Relaxed point defects in AgBSe2 (I-42d)

Each is one defect in a periodic cell, named by the atoms that it adds and removes. Nearby atoms may have rearranged, and its site needn't be the most stable one. Unless it was free, the lattice is the bulk crystal's, which may come from another functional.

One Se vacancy (Ag16B16Se31), relaxed in r2SCAN:
63
Lattice="-11.5765 0 0 0 -11.5765 0 17.3648 17.3648 9.1294" pbc="T T T"
Ag 0.005 -5.757 0.027
Se -1.892 -1.341 0.934
Ag -9.731 1.204 0.899
Se -7.698 -7.261 1.143
Se -1.94 -7.199 1.129
Se -3.888 -4.317 1.134
Se -7.646 -1.468 1.105
Se -3.89 1.479 1.128
Se 1.928 -4.34 1.181
Ag -0.144 -2.866 2.142
B -2.873 -0.008 2.187
Ag 0.029 2.899 2.183
B -2.91 -5.764 2.28
B 2.905 -5.807 2.279
Ag -5.771 -2.905 2.321
B 2.965 -0.161 2.338
Ag -5.783 2.91 2.305
Se 1.425 -1.04 3.346
Se -1.377 0.976 3.304
Se -1.432 -4.801 3.402
Se 4.338 -4.815 3.446
Se -4.304 -0.962 3.401
Se 4.319 0.947 3.391
Se -4.332 4.82 3.448
Se 1.456 4.753 3.404
Ag -2.923 -2.916 4.535
B 0.021 -0.006 4.514
Ag -2.86 2.825 4.493
B -0.013 5.747 4.543
B 5.809 0 4.56
Ag 2.964 2.891 4.565
B 5.8 5.797 4.597
Ag 2.866 8.661 4.606
Se 0.98 1.449 5.645
Se 10.608 10.112 5.64
Se 6.767 1.491 5.689
Se 10.546 4.333 5.694
Se 4.806 4.369 5.749
Se 0.991 7.179 5.717
Se 6.788 7.238 5.741
Se 4.809 10.12 5.696
Ag 8.699 11.6 6.739
B 11.554 2.882 6.813
B 11.595 8.677 6.805
Ag 2.892 11.604 6.797
B 5.799 2.936 6.897
B 5.788 8.683 6.878
Ag 8.625 5.72 6.983
Ag 2.993 5.91 6.962
Se 13.022 3.866 7.912
Se 13.059 9.652 7.928
Se 10.101 7.728 7.966
Se 7.248 9.731 7.952
Se 4.331 13.483 7.972
Se 10.123 13.457 7.967
Se 4.505 7.683 8.184
Se 7.155 15.487 8.169
Ag 11.612 5.81 9.043
B 14.502 8.681 9.105
B 8.677 8.755 9.069
Ag 11.601 11.542 9.113
B 8.679 14.448 9.115
B 14.462 14.494 9.111
